Relaxed structures from a DFT study of gaseous MgCl; name: magnesium monochloride

They can include metastable forms and fragments. An ion may have rearranged or come apart. Learned potentials proposed many of the starting structures.

The neutral form of MgCl (1 Cl and 1 Mg atoms, doublet), relaxed in ωB97X-D3(BJ):
2
pbc="F F F"
Mg -0.012 -0.382 -1.034
Cl 0.012 0.382 1.034

The cation of MgCl (1 Cl and 1 Mg atoms, charge +1, singlet), relaxed in ωB97X-D3(BJ):
2
pbc="F F F"
Mg -0.013 -0.369 -0.984
Cl 0.013 0.369 0.984

The anion of MgCl (1 Cl and 1 Mg atoms, charge -1, singlet), relaxed in ωB97X-D3(BJ):
2
pbc="F F F"
Mg -0.016 -0.416 -1.112
Cl 0.016 0.416 1.112
